Relaxed point defects in Na5GeP3 (P21/c)

Each is one defect in a periodic cell, named by the atoms that it adds and removes. Nearby atoms may have rearranged, and its site needn't be the most stable one. Unless it was free, the lattice is the bulk crystal's, which may come from another functional.

One P vacancy (Ge8Na40P23, charge +3), loosely relaxed in r2SCAN:
71
Lattice="8.0225 -7.3283 0.0044 8.0225 7.3283 0.0044 0.0213 0 13.1065" pbc="T T T"
P 7.319 -2.298 0.882
P 7.345 5.013 0.883
Na 4.622 -1.153 1.019
Na 12.658 -1.212 1.007
Na 9.287 -0.176 1.006
P 5.271 1.748 1.047
Ge 7.477 -4.716 1.136
Na 10.621 -3.815 1.081
Na 1.39 -0.264 1.098
P 13.314 1.719 1.075
Ge 7.455 2.605 1.127
Na 10.624 3.566 1.132
P 8.729 -5.385 2.997
Na 14.687 -0.042 3.004
P 8.696 1.927 3.006
Na 5.58 -3.406 3.127
Na 6.553 0.047 3.143
Na 3.434 1.07 3.124
Na 11.425 1.16 3.1
Na 5.486 3.664 3.248
Na 8.631 -2.557 3.355
Na 8.681 4.742 3.372
P 3.356 -1.749 3.574
P 11.373 -1.679 3.587
Na 10.587 -4.05 5.378
Ge 12.623 -1.44 5.398
Ge 4.604 -1.047 5.416
Na 9.306 -0.181 5.366
Na 1.503 -0.058 5.375
Na 7.417 -4.858 5.478
P 6.748 -2.004 5.494
Na 7.348 2.458 5.455
P 6.799 5.562 5.511
Na 10.745 3.646 5.586
P 4.7 1.377 5.67
P 3.34 -1.358 7.433
P 11.351 -1.311 7.363
P 9.284 1.913 7.537
P 9.267 -5.407 7.627
Na 8.681 -2.478 7.627
Na 6.549 0.103 7.707
Ge 3.433 1.057 7.69
Na 8.684 4.915 7.672
Na 5.357 3.877 7.755
Na 5.51 -3.157 7.872
Na 14.772 0.025 7.901
Ge 11.248 0.959 7.943
P 12.771 1.745 9.344
P 4.688 1.748 9.529
Na 7.405 2.578 9.744
Na 10.633 3.704 9.729
Na 7.477 -4.782 9.753
Na 10.548 -3.776 9.817
Na 12.638 -1.146 9.983
Na 4.599 -1.03 9.986
Na 1.484 -0.04 9.982
P 7.307 -1.97 10.128
P 7.349 5.386 10.127
Na 9.333 -0.06 10.157
Na 5.443 -3.486 12.024
Ge 8.592 -2.633 11.978
P 2.779 -1.759 12.037
P 10.765 -1.716 12.048
Na 6.644 0.26 12.007
Na 11.456 1.224 12.045
Na 5.443 3.766 11.966
Ge 8.629 4.699 11.969
Na 14.806 0.166 12.098
Na 3.401 1.196 12.054
P 8.747 -5.04 12.24
P 8.753 2.291 12.215

One P vacancy (Ge8Na40P23, charge +1), loosely relaxed in r2SCAN:
71
Lattice="8.0225 -7.3283 0.0044 8.0225 7.3283 0.0044 0.0213 0 13.1065" pbc="T T T"
P 7.322 -2.283 0.888
P 7.331 5.028 0.896
Na 4.623 -1.163 1.014
Na 12.649 -1.188 1.016
Na 9.345 -0.175 1.046
Na 10.611 -3.791 1.108
Na 1.36 -0.253 1.098
P 5.261 1.739 1.05
P 13.274 1.742 1.133
Ge 7.45 2.609 1.137
Na 10.644 3.52 1.143
Ge 7.444 -4.702 1.153
P 8.691 -5.386 3.015
Na 14.648 -0.062 3.045
P 8.693 1.92 3.005
Na 3.41 1.075 3.143
Na 5.557 -3.41 3.177
Na 6.56 0.049 3.172
Na 11.471 1.163 3.317
Na 5.507 3.656 3.284
Na 8.637 -2.546 3.396
Na 8.685 4.725 3.391
P 3.345 -1.738 3.583
P 11.379 -1.71 3.569
Na 10.582 -4.031 5.428
Ge 12.573 -1.511 5.445
Ge 4.597 -1.042 5.434
Na 1.455 -0.082 5.395
Na 7.299 -4.901 5.507
P 6.747 -1.992 5.509
Na 9.365 -0.136 5.48
Na 7.408 2.476 5.517
P 6.776 5.53 5.492
Na 10.752 3.573 5.622
P 4.701 1.374 5.678
P 3.322 -1.354 7.439
P 11.38 -1.333 7.375
Ge 11.594 1.264 7.394
P 9.24 -5.429 7.63
Na 8.684 -2.497 7.615
P 9.26 1.938 7.599
Na 6.627 0.143 7.724
Ge 3.419 1.049 7.696
Na 8.662 4.85 7.662
Na 5.368 3.877 7.772
Na 5.442 -3.27 7.854
Na 14.66 0.044 7.874
P 12.753 1.723 9.447
P 4.669 1.731 9.542
Na 7.423 -4.759 9.747
Na 7.435 2.54 9.741
Na 10.609 3.574 9.718
Na 10.556 -3.74 9.773
Na 9.563 -0.019 9.804
Na 12.619 -1.074 9.94
Na 4.616 -1.071 9.975
Na 1.458 -0.055 9.956
P 7.37 -1.917 10.12
P 7.328 5.378 10.149
Na 5.442 -3.551 11.958
Ge 8.609 -2.6 11.972
P 2.764 -1.752 12.04
P 10.785 -1.73 12.041
Na 14.724 0.234 12.022
Na 6.709 0.252 11.987
Na 3.384 1.199 12.042
Na 11.438 1.207 12.014
Na 5.423 3.779 11.953
Ge 8.614 4.699 11.98
P 8.745 2.292 12.248
P 8.715 -5.023 12.254

One P vacancy (Ge8Na40P23, charge -1), relaxed in r2SCAN:
71
Lattice="8.0225 -7.3283 0.0044 8.0225 7.3283 0.0044 0.0213 0 13.1065" pbc="T T T"
P 7.314 -2.319 0.886
P 7.327 5.008 0.917
Na 4.627 -1.177 1.035
Na 12.656 -1.212 1.032
Ge 7.422 -4.745 1.123
Na 1.324 -0.263 1.088
P 5.286 1.702 1.064
P 13.256 1.73 1.092
Na 10.624 -3.763 1.198
Ge 7.468 2.586 1.155
Na 10.645 3.497 1.153
Na 9.492 -0.411 1.293
P 8.649 -5.455 2.969
P 8.746 1.861 2.979
Na 14.653 -0.1 3.087
Na 5.545 -3.481 3.193
Na 6.577 0.026 3.191
Na 3.385 1.112 3.188
Na 11.543 1.059 3.284
Na 8.628 -2.664 3.432
Na 5.482 3.727 3.379
Na 8.689 4.673 3.412
P 11.305 -1.828 3.453
P 3.362 -1.759 3.582
Ge 12.726 -0.826 5.22
Ge 4.593 -1.07 5.444
Na 1.351 -0.179 5.417
Na 9.463 -0.129 5.427
Na 7.279 -4.983 5.476
Na 10.8 -3.788 5.497
P 6.736 -2.037 5.523
Na 7.429 2.478 5.499
P 6.868 5.356 5.457
Na 10.721 3.503 5.649
P 4.729 1.337 5.67
P 11.482 -1.171 7.298
P 3.309 -1.359 7.454
Ge 11.541 1.306 7.549
P 9.261 -5.37 7.578
Na 8.736 -2.413 7.587
Na 5.357 3.954 7.567
Na 8.61 4.819 7.648
Na 6.642 0.176 7.71
Ge 3.413 1.054 7.661
P 9.167 1.944 7.676
Na 14.496 -0.025 7.758
Na 5.391 -3.335 7.86
P 4.645 1.757 9.514
P 12.748 1.763 9.647
Na 7.436 -4.748 9.699
Na 10.571 -3.709 9.732
Na 7.359 2.59 9.75
Na 9.57 -0.015 9.789
Na 10.548 3.572 9.78
Na 12.581 -1.07 9.907
Na 1.452 -0.027 9.933
Na 4.629 -1.052 9.976
P 7.382 -1.913 10.117
P 7.317 5.428 10.176
Na 5.408 -3.593 11.914
Na 14.608 0.341 11.908
Ge 8.615 -2.622 11.971
P 10.789 -1.761 12.02
Na 5.426 3.803 11.981
Ge 8.596 4.728 11.999
P 2.756 -1.717 12.057
Na 6.802 0.209 12.059
Na 3.392 1.221 12.054
Na 11.367 1.16 12.083
P 8.723 -5.036 12.229
P 8.734 2.32 12.239

One P vacancy (Ge8Na40P23, atomic moments summing to 0.5 μB), relaxed in r2SCAN:
71
Lattice="8.0225 -7.3283 0.0044 8.0225 7.3283 0.0044 0.0213 0 13.1065" pbc="T T T"
P 7.321 -2.302 0.885
P 7.335 5.019 0.906
Na 4.626 -1.172 1.026
Na 12.654 -1.201 1.031
Ge 7.438 -4.725 1.14
Na 1.345 -0.249 1.096
P 5.276 1.725 1.06
P 13.269 1.733 1.114
Na 10.622 -3.773 1.152
Na 9.425 -0.29 1.175
Ge 7.462 2.601 1.152
Na 10.645 3.506 1.158
P 8.673 -5.416 2.996
P 8.721 1.893 3
Na 14.645 -0.079 3.084
Na 5.553 -3.452 3.187
Na 6.565 0.043 3.176
Na 3.403 1.099 3.165
Na 11.507 1.087 3.312
Na 8.624 -2.596 3.416
Na 5.482 3.706 3.352
Na 8.679 4.703 3.415
P 11.324 -1.783 3.499
P 3.352 -1.75 3.584
Ge 12.633 -1.08 5.325
Ge 4.594 -1.056 5.436
Na 1.393 -0.127 5.407
Na 7.309 -4.928 5.493
Na 10.7 -3.897 5.462
P 6.741 -2.012 5.519
Na 9.391 -0.136 5.458
Na 7.418 2.48 5.509
P 6.824 5.433 5.481
Na 10.751 3.523 5.634
P 4.716 1.357 5.672
P 11.403 -1.272 7.348
P 3.32 -1.357 7.445
Ge 11.547 1.218 7.479
P 9.248 -5.402 7.603
Na 8.705 -2.459 7.614
P 9.216 1.944 7.632
Na 5.334 3.913 7.611
Na 6.631 0.159 7.715
Ge 3.413 1.052 7.674
Na 8.644 4.841 7.653
Na 14.589 0.012 7.806
Na 5.423 -3.301 7.859
P 4.66 1.75 9.518
P 12.75 1.733 9.529
Na 7.427 -4.77 9.722
Na 10.569 -3.721 9.742
Na 7.392 2.578 9.737
Na 10.583 3.575 9.743
Na 9.557 -0.02 9.807
Na 12.608 -1.087 9.915
Na 1.463 -0.043 9.941
Na 4.626 -1.055 9.975
P 7.37 -1.922 10.122
P 7.333 5.406 10.163
Na 5.431 -3.569 11.931
Ge 8.616 -2.613 11.97
P 2.767 -1.737 12.049
P 10.79 -1.745 12.029
Na 6.758 0.235 12.028
Na 14.673 0.279 11.969
Na 3.391 1.209 12.048
Na 11.406 1.187 12.048
Na 5.427 3.788 11.965
Ge 8.611 4.713 11.989
P 8.721 -5.03 12.242
P 8.74 2.306 12.245

One P vacancy (Ge8Na40P23, charge +2, atomic moments summing to 0.4 μB), relaxed in r2SCAN:
71
Lattice="8.0225 -7.3283 0.0044 8.0225 7.3283 0.0044 0.0213 0 13.1065" pbc="T T T"
P 7.322 -2.292 0.88
P 7.341 5.016 0.892
Na 4.626 -1.162 1.014
Na 12.655 -1.204 1.01
Na 9.313 -0.181 1.025
P 5.266 1.742 1.043
Ge 7.463 -4.709 1.141
Na 10.617 -3.808 1.087
Na 1.383 -0.267 1.1
P 13.297 1.728 1.11
Ge 7.453 2.602 1.126
Na 10.629 3.547 1.139
P 8.717 -5.384 3.001
Na 14.675 -0.05 3.02
P 8.689 1.917 3
Na 5.58 -3.41 3.148
Na 3.424 1.067 3.135
Na 6.554 0.044 3.158
Na 11.437 1.156 3.201
Na 5.502 3.658 3.267
Na 8.632 -2.547 3.37
Na 8.688 4.725 3.391
P 3.355 -1.756 3.584
P 11.373 -1.699 3.571
Na 10.58 -4.045 5.387
Ge 12.588 -1.486 5.421
Ge 4.601 -1.049 5.429
Na 9.327 -0.158 5.416
Na 1.48 -0.078 5.381
Na 7.37 -4.877 5.49
P 6.747 -2.004 5.505
Na 7.382 2.467 5.49
P 6.782 5.547 5.499
Na 10.785 3.579 5.632
P 4.701 1.372 5.675
P 3.336 -1.361 7.44
P 11.372 -1.303 7.371
P 9.254 -5.416 7.625
Na 8.688 -2.48 7.625
Ge 11.426 1.133 7.641
P 9.239 1.921 7.588
Na 6.587 0.122 7.718
Ge 3.423 1.05 7.692
Na 8.674 4.881 7.665
Na 5.354 3.879 7.762
Na 5.488 -3.228 7.876
Na 14.705 0.04 7.893
P 12.759 1.737 9.424
P 4.673 1.738 9.535
Na 7.403 2.569 9.747
Na 10.61 3.639 9.733
Na 7.444 -4.77 9.754
Na 10.547 -3.754 9.799
Na 4.607 -1.056 9.981
Na 12.62 -1.09 9.958
Na 1.466 -0.045 9.964
Na 9.464 -0.028 9.966
P 7.343 -1.935 10.122
P 7.336 5.387 10.143
Na 5.444 -3.515 11.994
Ge 8.604 -2.607 11.97
P 2.771 -1.753 12.038
P 10.777 -1.714 12.041
Na 6.678 0.266 11.979
Na 3.39 1.194 12.045
Na 11.45 1.223 12.046
Na 5.424 3.781 11.955
Ge 8.621 4.701 11.975
Na 14.767 0.197 12.073
P 8.733 -5.025 12.243
P 8.751 2.295 12.224
